Relaxed surfaces of LiBe3Ni4 (Im-3m)

Miller indices refer to the conventional cell with roughly a = 5.2 Å. A slab's termination, or an adsorbate's site, needn't be the most stable one. Unless it was free, the lattice is the bulk crystal's, which may come from another functional.

A (110) slab (9 Be, 3 Li and 12 Ni atoms), relaxed in r2SCAN with the first 8 atoms held:
24
Lattice="4.5275 0 0 -1.5092 4.2686 0 0 0 23.3018" pbc="T T F"
Li 0 0 10.727
Ni 2.264 0 10.727
Ni -0.755 2.134 10.727
Be 1.509 2.134 10.727
Ni 0.755 1.067 12.575
Be 3.018 1.067 12.575
Be 0 3.201 12.575
Ni 2.264 3.201 12.575
Li 1.509 2.134 6.072
Be 0 0 7.082
Ni 2.264 0 7.203
Ni -0.755 2.134 7.203
Ni 0.788 1.114 8.827
Ni 2.23 3.154 8.827
Be 3.045 1.048 8.944
Be -0.026 3.22 8.944
Be 0 0 14.42
Ni 2.264 0 14.427
Ni -0.755 2.134 14.427
Li 1.509 2.134 14.427
Ni 0.734 1.038 16.233
Ni 2.284 3.231 16.233
Be 3.008 1.075 16.251
Be 0.011 3.194 16.251

A (100) slab (12 Be, 4 Li and 16 Ni atoms), relaxed in r2SCAN with the first 16 atoms held:
32
Lattice="5.2279 0 0 0 5.2279 0 0 0 23.2089" pbc="T T F"
Be 0 0 9.644
Be 2.614 0 9.644
Be 0 2.614 9.644
Li 2.614 2.614 9.644
Ni 1.307 1.307 10.951
Ni 3.921 1.307 10.951
Ni 1.307 3.921 10.951
Ni 3.921 3.921 10.951
Li 0 0 12.258
Be 2.614 0 12.258
Be 0 2.614 12.258
Be 2.614 2.614 12.258
Ni 1.307 1.307 13.565
Ni 3.921 1.307 13.565
Ni 1.307 3.921 13.565
Ni 3.921 3.921 13.565
Li 0 0 6.509
Be 2.614 0 7.245
Be 0 2.614 7.245
Be 2.614 2.614 7.203
Ni 1.277 1.277 8.291
Ni 3.95 1.277 8.291
Ni 1.277 3.95 8.291
Ni 3.95 3.95 8.291
Be 0 0 14.849
Be 2.614 0 14.898
Be 0 2.614 14.898
Li 2.614 2.614 14.94
Ni 1.252 1.252 16.129
Ni 3.976 1.252 16.129
Ni 1.252 3.976 16.129
Ni 3.976 3.976 16.129

A (211) slab (15 Be, 5 Li and 20 Ni atoms), relaxed in r2SCAN:
40
Lattice="4.5275 0 0 0 7.3934 0 0 0 24.7315" pbc="T T F"
Li 2.921 6.668 7.057
Be 4.501 1.911 7.238
Ni 2.22 1.865 7.338
Ni 0.745 3.753 8.085
Be 3.033 3.771 8.143
Ni 0.648 0.076 8.22
Be 1.535 5.563 9.127
Ni 3.8 5.614 9.137
Ni 3.679 1.823 9.202
Be 1.396 1.903 9.249
Ni 2.282 0.009 10.136
Ni 2.248 3.74 10.235
Li 4.503 3.727 10.197
Be 0 0.042 10.285
Ni 0.738 1.892 11.322
Be 2.998 1.873 11.302
Ni 0.76 5.574 11.294
Be 3.023 5.589 11.276
Li 1.509 0.024 12.366
Ni 3.773 0.023 12.366
Be 1.509 3.747 12.366
Ni 3.773 3.741 12.366
Be 0.02 1.873 13.429
Ni 2.281 1.892 13.41
Ni 2.259 5.574 13.438
Be 4.523 5.589 13.455
Be 3.018 0.042 14.446
Ni 0.771 3.74 14.497
Li 3.043 3.727 14.534
Ni 0.736 0.009 14.595
Ni 3.867 1.823 15.529
Be 1.622 1.903 15.482
Be 1.483 5.563 15.605
Ni 3.746 5.614 15.594
Ni 2.371 0.076 16.511
Ni 2.274 3.753 16.647
Be 4.513 3.771 16.588
Ni 0.798 1.865 17.393
Be 3.045 1.911 17.494
Li 0.097 6.668 17.674

A (310) slab (21 Be, 7 Li and 28 Ni atoms), relaxed in r2SCAN with the first 24 atoms held:
56
Lattice="5.2279 0 0 -2.614 8.2661 0 0 0 24.8059" pbc="T T F"
Ni 1.307 1.653 10.336
Ni 3.921 1.653 10.336
Be 0 5.786 10.336
Be 2.614 5.786 10.336
Be 0 0 11.163
Li 2.614 0 11.163
Ni -1.307 4.133 11.163
Ni 1.307 4.133 11.163
Be 0 2.48 11.99
Be 2.614 2.48 11.99
Ni -1.307 6.613 11.99
Ni 1.307 6.613 11.99
Ni 1.307 0.827 12.816
Ni 3.921 0.827 12.816
Be 0 4.96 12.816
Li 2.614 4.96 12.816
Ni 1.307 3.306 13.643
Ni 3.921 3.306 13.643
Be 0 7.439 13.643
Be 2.614 7.439 13.643
Li 0 1.653 14.469
Be 2.614 1.653 14.469
Ni -1.307 5.786 14.469
Ni 1.307 5.786 14.469
Li 2.614 6.466 7.065
Ni 1.368 0.184 7.213
Ni 3.86 0.184 7.213
Be 0 4.105 7.216
Be 2.614 3.967 7.266
Ni 1.295 2.462 7.827
Ni 3.933 2.462 7.827
Be 0 6.666 7.848
Ni -1.326 5.031 8.631
Ni 1.326 5.031 8.631
Be 0 0.833 8.756
Be 2.614 0.855 8.788
Ni -1.351 7.394 9.447
Ni 1.351 7.394 9.447
Li 0 3.336 9.48
Be 2.614 3.304 9.467
Ni 1.313 -0.001 15.29
Ni 3.915 -0.001 15.29
Be 0 4.131 15.343
Be 2.614 4.125 15.309
Li 0 6.541 16.142
Be 2.614 6.605 16.061
Ni 1.359 2.456 16.2
Ni 3.869 2.456 16.2
Be 2.614 0.744 16.914
Be 0 0.853 16.947
Ni -1.381 4.912 16.957
Ni 1.381 4.912 16.957
Be 0 3.404 17.514
Ni -1.374 7.406 17.648
Ni 1.374 7.406 17.648
Li 2.614 3.112 18.365
